Relaxed structures from a DFT study of Si3N4 (P63/m); β-Si3N4-type structure, in hydrostatic tension

They can include metastable forms, forms that only their symmetry keeps from distorting, and reference structures, such as a clean host or a free molecule. Many lattices were held, and may come from another functional.

The crystal (Si3N4), relaxed in r2SCAN with its hydrostatic tensile strain held at 0.8%:
{"group": "P6_3/m", "cell": {"a": 7.667, "c": 2.926}, "sites": [["N", "2c", "1/3", "2/3", 0.25], ["N", "6h", 0.0324, 0.7018, 0.75], ["Si", "6h", 0.1766, 0.7706, 0.25]]}

The crystal (Si3N4), relaxed in r2SCAN with its hydrostatic tensile strain held at 2%:
{"group": "P6_3/m", "cell": {"a": 7.76, "c": 2.959}, "sites": [["N", "2c", "1/3", "2/3", 0.25], ["N", "6h", 0.0339, 0.703, 0.75], ["Si", "6h", 0.1781, 0.7722, 0.25]]}

The crystal (Si3N4), relaxed in r2SCAN with its hydrostatic tensile strain held at 4%:
{"group": "P6_3/m", "cell": {"a": 7.917, "c": 3.013}, "sites": [["N", "2c", "1/3", "2/3", 0.25], ["N", "6h", 0.0362, 0.7049, 0.75], ["Si", "6h", 0.1803, 0.7745, 0.25]]}

The crystal (Si3N4), relaxed in r2SCAN with its hydrostatic tensile strain held at 6%:
{"group": "P6_3/m", "cell": {"a": 8.073, "c": 3.068}, "sites": [["N", "2c", "1/3", "2/3", 0.25], ["N", "6h", 0.0381, 0.7065, 0.75], ["Si", "6h", 0.182, 0.7763, 0.25]]}

The crystal (Si3N4), relaxed in r2SCAN with its hydrostatic tensile strain held at 8%:
{"group": "P6_3/m", "cell": {"a": 8.231, "c": 3.122}, "sites": [["N", "2c", "1/3", "2/3", 0.25], ["N", "6h", 0.0399, 0.7078, 0.75], ["Si", "6h", 0.1834, 0.7778, 0.25]]}

The crystal (Si3N4), relaxed in r2SCAN with its hydrostatic tensile strain held at 10%:
{"group": "P6_3/m", "cell": {"a": 8.389, "c": 3.175}, "sites": [["N", "2c", "1/3", "2/3", 0.25], ["N", "6h", 0.0413, 0.709, 0.75], ["Si", "6h", 0.1843, 0.7788, 0.25]]}

The crystal (Si3N4), relaxed in r2SCAN with its hydrostatic tensile strain held at 12%:
{"group": "P6_3/m", "cell": {"a": 8.552, "c": 3.225}, "sites": [["N", "2c", "1/3", "2/3", 0.25], ["N", "6h", 0.043, 0.7102, 0.75], ["Si", "6h", 0.1853, 0.7797, 0.25]]}

The crystal (Si3N4), relaxed in r2SCAN with its hydrostatic tensile strain held at 13%:
{"group": "P6_3/m", "cell": {"a": 8.635, "c": 3.249}, "sites": [["N", "2c", "1/3", "2/3", 0.25], ["N", "6h", 0.0438, 0.7108, 0.75], ["Si", "6h", 0.1854, 0.7797, 0.25]]}

The crystal (Si3N4), relaxed in r2SCAN with its hydrostatic tensile strain held at 13.5%:
{"group": "P6_3/m", "cell": {"a": 8.68, "c": 3.258}, "sites": [["N", "2c", "1/3", "2/3", 0.25], ["N", "6h", 0.0445, 0.711, 0.75], ["Si", "6h", 0.1855, 0.7797, 0.25]]}

The crystal (Si3N4), relaxed in r2SCAN with its hydrostatic tensile strain held at 13.75%:
{"group": "P6_3/m", "cell": {"a": 8.704, "c": 3.261}, "sites": [["N", "2c", "1/3", "2/3", 0.25], ["N", "6h", 0.0449, 0.7111, 0.75], ["Si", "6h", 0.1854, 0.7793, 0.25]]}

The crystal (Si3N4), relaxed in PBEsol with its hydrostatic tensile strain held at 0.8%:
{"group": "P6_3/m", "cell": {"a": 7.692, "c": 2.933}, "sites": [["N", "2c", "1/3", "2/3", 0.25], ["N", "6h", 0.0309, 0.7006, 0.75], ["Si", "6h", 0.1753, 0.769, 0.25]]}

The crystal (Si3N4), relaxed in PBEsol with its hydrostatic tensile strain held at 2%:
{"group": "P6_3/m", "cell": {"a": 7.787, "c": 2.965}, "sites": [["N", "2c", "1/3", "2/3", 0.25], ["N", "6h", 0.0329, 0.7021, 0.75], ["Si", "6h", 0.1773, 0.7711, 0.25]]}

The crystal (Si3N4), relaxed in PBEsol with its hydrostatic tensile strain held at 4%:
{"group": "P6_3/m", "cell": {"a": 7.943, "c": 3.021}, "sites": [["N", "2c", "1/3", "2/3", 0.25], ["N", "6h", 0.0352, 0.704, 0.75], ["Si", "6h", 0.1796, 0.7735, 0.25]]}

The crystal (Si3N4), relaxed in PBEsol with its hydrostatic tensile strain held at 6%:
{"group": "P6_3/m", "cell": {"a": 8.1, "c": 3.076}, "sites": [["N", "2c", "1/3", "2/3", 0.25], ["N", "6h", 0.0374, 0.7059, 0.75], ["Si", "6h", 0.1815, 0.7755, 0.25]]}

The crystal (Si3N4), relaxed in PBEsol with its hydrostatic tensile strain held at 8%:
{"group": "P6_3/m", "cell": {"a": 8.259, "c": 3.129}, "sites": [["N", "2c", "1/3", "2/3", 0.25], ["N", "6h", 0.0392, 0.7073, 0.75], ["Si", "6h", 0.183, 0.7771, 0.25]]}

The crystal (Si3N4), relaxed in PBEsol with its hydrostatic tensile strain held at 10%:
{"group": "P6_3/m", "cell": {"a": 8.418, "c": 3.182}, "sites": [["N", "2c", "1/3", "2/3", 0.25], ["N", "6h", 0.0411, 0.7088, 0.75], ["Si", "6h", 0.1842, 0.7784, 0.25]]}

The crystal (Si3N4), relaxed in PBEsol with its hydrostatic tensile strain held at 12%:
{"group": "P6_3/m", "cell": {"a": 8.582, "c": 3.232}, "sites": [["N", "2c", "1/3", "2/3", 0.25], ["N", "6h", 0.0426, 0.7099, 0.75], ["Si", "6h", 0.1849, 0.7791, 0.25]]}

The crystal (Si3N4), relaxed in PBEsol with its hydrostatic tensile strain held at 13%:
{"group": "P6_3/m", "cell": {"a": 8.666, "c": 3.255}, "sites": [["N", "2c", "1/3", "2/3", 0.25], ["N", "6h", 0.0438, 0.7106, 0.75], ["Si", "6h", 0.1854, 0.7795, 0.25]]}

The crystal (Si3N4), relaxed in PBEsol with its hydrostatic tensile strain held at 13.5%:
{"group": "P6_3/m", "cell": {"a": 8.711, "c": 3.265}, "sites": [["N", "2c", "1/3", "2/3", 0.25], ["N", "6h", 0.0443, 0.7108, 0.75], ["Si", "6h", 0.1853, 0.7792, 0.25]]}

The crystal (Si3N4), relaxed in PBEsol with its hydrostatic tensile strain held at 13.75%:
{"group": "P6_3/m", "cell": {"a": 8.736, "c": 3.267}, "sites": [["N", "2c", "1/3", "2/3", 0.25], ["N", "6h", 0.0448, 0.7109, 0.75], ["Si", "6h", 0.1853, 0.779, 0.25]]}

The crystal (Si3N4), relaxed in RPBE with its hydrostatic tensile strain held at 0.8%:
{"group": "P6_3/m", "cell": {"a": 7.76, "c": 2.96}, "sites": [["N", "2c", "1/3", "2/3", 0.25], ["N", "6h", 0.0326, 0.7024, 0.75], ["Si", "6h", 0.1768, 0.7708, 0.25]]}

The crystal (Si3N4), relaxed in RPBE with its hydrostatic tensile strain held at 2%:
{"group": "P6_3/m", "cell": {"a": 7.855, "c": 2.993}, "sites": [["N", "2c", "1/3", "2/3", 0.25], ["N", "6h", 0.0341, 0.7036, 0.75], ["Si", "6h", 0.1783, 0.7725, 0.25]]}

The crystal (Si3N4), relaxed in RPBE with its hydrostatic tensile strain held at 4%:
{"group": "P6_3/m", "cell": {"a": 8.014, "c": 3.048}, "sites": [["N", "2c", "1/3", "2/3", 0.25], ["N", "6h", 0.0363, 0.7053, 0.75], ["Si", "6h", 0.1804, 0.7748, 0.25]]}

The crystal (Si3N4), relaxed in RPBE with its hydrostatic tensile strain held at 6%:
{"group": "P6_3/m", "cell": {"a": 8.171, "c": 3.105}, "sites": [["N", "2c", "1/3", "2/3", 0.25], ["N", "6h", 0.0382, 0.7071, 0.75], ["Si", "6h", 0.182, 0.7765, 0.25]]}

The crystal (Si3N4), relaxed in RPBE with its hydrostatic tensile strain held at 8%:
{"group": "P6_3/m", "cell": {"a": 8.332, "c": 3.158}, "sites": [["N", "2c", "1/3", "2/3", 0.25], ["N", "6h", 0.0401, 0.7085, 0.75], ["Si", "6h", 0.1836, 0.7782, 0.25]]}

The crystal (Si3N4), relaxed in RPBE with its hydrostatic tensile strain held at 10%:
{"group": "P6_3/m", "cell": {"a": 8.491, "c": 3.213}, "sites": [["N", "2c", "1/3", "2/3", 0.25], ["N", "6h", 0.0415, 0.7098, 0.75], ["Si", "6h", 0.1843, 0.7791, 0.25]]}

The crystal (Si3N4), relaxed in RPBE with its hydrostatic tensile strain held at 12%:
{"group": "P6_3/m", "cell": {"a": 8.658, "c": 3.262}, "sites": [["N", "2c", "1/3", "2/3", 0.25], ["N", "6h", 0.0433, 0.7111, 0.75], ["Si", "6h", 0.1853, 0.7802, 0.25]]}

The crystal (Si3N4), relaxed in RPBE with its hydrostatic tensile strain held at 13%:
{"group": "P6_3/m", "cell": {"a": 8.776, "c": 3.259}, "sites": [["N", "2c", "1/3", "2/3", 0.25], ["N", "6h", 0.0461, 0.7113, 0.75], ["Si", "6h", 0.1846, 0.7779, 0.25]]}

The crystal (Si3N4), relaxed in RPBE with its hydrostatic tensile strain held at 12.5%:
{"group": "P6_3/m", "cell": {"a": 8.7, "c": 3.274}, "sites": [["N", "2c", "1/3", "2/3", 0.25], ["N", "6h", 0.0436, 0.7113, 0.75], ["Si", "6h", 0.1851, 0.78, 0.25]]}

The crystal (Si3N4), relaxed in RPBE with its hydrostatic tensile strain held at 12.75%:
{"group": "P6_3/m", "cell": {"a": 8.726, "c": 3.276}, "sites": [["N", "2c", "1/3", "2/3", 0.25], ["N", "6h", 0.0441, 0.7115, 0.75], ["Si", "6h", 0.185, 0.7796, 0.25]]}
